Relaxed structures: P63/mmc Tm(0001) on Pm-3m CoAl(111)

4 cells of Tm(0001) on 3 of CoAl(111), with [2-1-10] along [1-21]; the film is strained by −2.8% and −2.8% in the plane and +2.5% along its normal. The learned potential PET-MAD placed the film on the substrate, for up to three pairs of terminations. DFT then relaxed up to 6 Å on each side of the interface, with the rest of the substrate held and the rest of the film rigid, and the same atoms of each slab alone.

The interface (Al24Co24Tm20), relaxed in r2SCAN+rVV10:
68
Lattice="0 6.899 0 -5.9747 -3.4495 0 0 0 40.32" pbc="T T F"
Al -3.984 0 7.32
Al -0.001 -0.001 7.32
Al -1.992 3.449 7.32
Co -3.983 2.298 8.158
Co 0 2.298 8.158
Co -1.992 5.748 8.158
Al -3.984 -2.299 8.826
Al -1.992 1.15 8.826
Al -0.001 4.6 8.826
Co -3.983 0.001 9.755
Co 0 0.001 9.755
Co -1.991 3.45 9.755
Al -1.992 -1.149 10.522
Al -3.983 2.3 10.522
Al 0 2.3 10.522
Co -3.983 -2.3 11.341
Co -1.992 1.15 11.341
Co 0 4.599 11.341
Al -3.984 0 12.147
Al -0.001 -0.001 12.147
Al -1.992 3.449 12.147
Co -1.992 -1.15 12.951
Co -3.983 2.3 12.951
Co 0 2.3 12.951
Al -3.983 -2.3 13.764
Al -1.992 1.15 13.764
Al 0 4.599 13.764
Co -3.982 0.001 14.577
Co -0.001 0.001 14.576
Co -1.992 3.449 14.577
Al -5.97 -1.145 15.411
Al -3.988 2.303 15.412
Al -1.991 5.744 15.411
Co -3.983 -2.298 16.2
Co -1.992 1.151 16.167
Co 0 4.6 16.203
Al -3.984 0.001 17.023
Al -5.972 3.449 17.017
Al -1.991 3.452 17.021
Co -5.951 -1.133 17.85
Co -1.992 5.723 17.849
Co -4.008 2.315 17.852
Al -1.988 1.15 18.528
Al -3.984 -2.297 18.688
Al -5.974 1.151 18.701
Co -3.841 0.082 19.434
Co -0.131 0.078 19.42
Co -1.996 3.293 19.425
Tm -5.434 -0.842 20.931
Tm -2.005 5.136 20.926
Tm -4.541 2.641 20.953
Tm -2 1.17 21.351
Tm -3.157 -0.509 24.046
Tm -0.058 1.127 24.104
Tm -3.017 2.979 24.078
Tm -0.09 4.657 24.053
Tm -5.075 -0.532 26.831
Tm -2.087 1.192 26.831
Tm -5.075 2.917 26.831
Tm -2.087 4.642 26.831
Tm -3.078 -0.531 29.801
Tm -0.091 1.194 29.801
Tm -3.078 2.918 29.801
Tm -0.091 4.643 29.801
Tm -5.072 -0.545 32.655
Tm -2.084 1.18 32.655
Tm -5.072 2.905 32.655
Tm -2.084 4.629 32.655

The strained slab of P63/mmc Tm(0001) alone (Tm20), relaxed in r2SCAN+rVV10:
20
Lattice="0 6.899 0 -5.9747 -3.4495 0 0 0 25.6" pbc="T T F"
Tm -5.077 -0.492 7.236
Tm -2.09 1.233 7.236
Tm -5.077 2.957 7.236
Tm -2.09 4.682 7.236
Tm -3.081 -0.483 9.998
Tm -0.094 1.242 9.998
Tm -3.081 2.967 9.998
Tm -0.094 4.691 9.998
Tm -5.072 -0.48 12.803
Tm -2.084 1.245 12.803
Tm -5.072 2.97 12.803
Tm -2.084 4.694 12.803
Tm -3.075 -0.479 15.773
Tm -0.088 1.246 15.773
Tm -3.075 2.971 15.773
Tm -0.088 4.696 15.773
Tm -5.069 -0.492 18.627
Tm -2.081 1.232 18.627
Tm -5.069 2.957 18.627
Tm -2.081 4.682 18.627

The interface (Al24Co24Tm20), relaxed in r2SCAN+rVV10:
68
Lattice="0 6.899 0 -5.9747 -3.4495 0 0 0 40.32" pbc="T T F"
Co -3.984 -2.3 7.288
Co -1.992 1.15 7.288
Co -0.001 4.599 7.288
Al -3.983 0 7.898
Al 0 0 7.898
Al -1.992 3.45 7.898
Co -5.974 -1.15 8.739
Co -1.991 -1.15 8.739
Co -3.982 2.3 8.739
Al -3.983 -2.3 9.568
Al -1.992 1.15 9.568
Al 0 4.599 9.568
Co -3.983 0 10.396
Co 0 0 10.396
Co -1.991 3.45 10.396
Al -1.992 -1.15 11.162
Al -3.983 2.3 11.162
Al 0 2.3 11.162
Co -3.983 -2.3 11.998
Co -1.991 1.15 11.998
Co 0.001 4.6 11.998
Al -3.983 0 12.796
Al 0 0 12.796
Al -1.992 3.45 12.796
Co -1.992 -1.15 13.609
Co -3.983 2.3 13.609
Co 0 2.3 13.609
Al -3.983 -2.298 14.424
Al -1.99 1.149 14.424
Al -0.002 4.598 14.424
Co -3.983 -0.007 15.238
Co -0.006 0.004 15.238
Co -1.986 3.453 15.238
Al -3.983 2.3 16.019
Al -1.992 -1.15 16.089
Al 0 2.3 16.088
Co -5.965 1.157 16.839
Co -2.002 1.155 16.839
Co -3.983 4.588 16.839
Al -3.983 -0.053 17.739
Al -0.047 0.026 17.739
Al -1.947 3.477 17.739
Co -3.984 2.299 18.36
Co -1.993 -1.149 18.579
Co -0.001 2.3 18.568
Al -5.819 1.237 19.209
Al -2.145 1.243 19.208
Al -3.989 4.419 19.209
Tm -3.978 -0.595 21.123
Tm -0.525 0.289 21.128
Tm -1.482 3.756 21.125
Tm -3.985 2.301 21.484
Tm -4.885 -2.795 24.125
Tm -2.003 -1.147 24.092
Tm -5.111 0.631 24.119
Tm -1.986 2.173 24.122
Tm -3.999 -1.155 26.888
Tm -1.012 0.569 26.888
Tm -3.999 2.294 26.888
Tm -1.012 4.019 26.888
Tm -4.99 -2.879 29.857
Tm -2.003 -1.154 29.857
Tm -4.99 0.57 29.857
Tm -2.003 2.295 29.857
Tm -3.997 -1.168 32.711
Tm -1.009 0.557 32.711
Tm -3.997 2.282 32.711
Tm -1.009 4.006 32.711
